Relaxed surfaces of Pd3Re2 (R-3m)

Miller indices refer to the conventional cell with roughly a = 2.8 Å, c = 34.0 Å. A slab's termination, or an adsorbate's site, needn't be the most stable one. Unless it was free, the lattice is the bulk crystal's, which may come from another functional.

A (0001) slab (Pd3Re2), relaxed in r2SCAN:
5
Lattice="2.731 0 0 -1.3655 2.3652 0 0 0 23.5022" pbc="T T F"
Pd 0 0 7.279
Re 1.366 0.788 9.478
Pd 0 1.577 11.751
Re 0 0 14.024
Pd 1.366 0.788 16.223
